Relaxed surfaces of CaBi2O4 (C2/m)

Miller indices refer to the conventional cell with roughly a = 11.2 Å, b = 3.5 Å, c = 6.7 Å, beta = 113.0°. A slab's termination, or an adsorbate's site, needn't be the most stable one. Unless it was free, the lattice is the bulk crystal's, which may come from another functional.

A (001) slab (6 Bi, 3 Ca and 12 O atoms), relaxed in r2SCAN:
21
Lattice="3.5188 0 0 -1.7594 5.6206 0 0 0 31.2532" pbc="T T F"
O 1.759 4.404 7.522
Bi 0 3.157 7.874
O 1.759 1.633 9.232
Ca 0 0.036 9.46
O 0 4.039 9.786
Bi 1.759 2.539 11.171
O 0 1.233 11.478
O 1.759 1.815 13.645
Bi 0 0.512 13.967
O 0 4.637 15.361
Ca 1.759 3.041 15.627
O 0 1.444 15.892
Bi 0 5.569 17.287
O 1.759 4.266 17.608
O 0 4.848 19.775
Bi 1.759 3.542 20.082
O 0 2.042 21.467
Ca 1.759 0.425 21.793
O 1.759 4.448 22.021
Bi 0 2.924 23.379
O 1.759 1.677 23.731
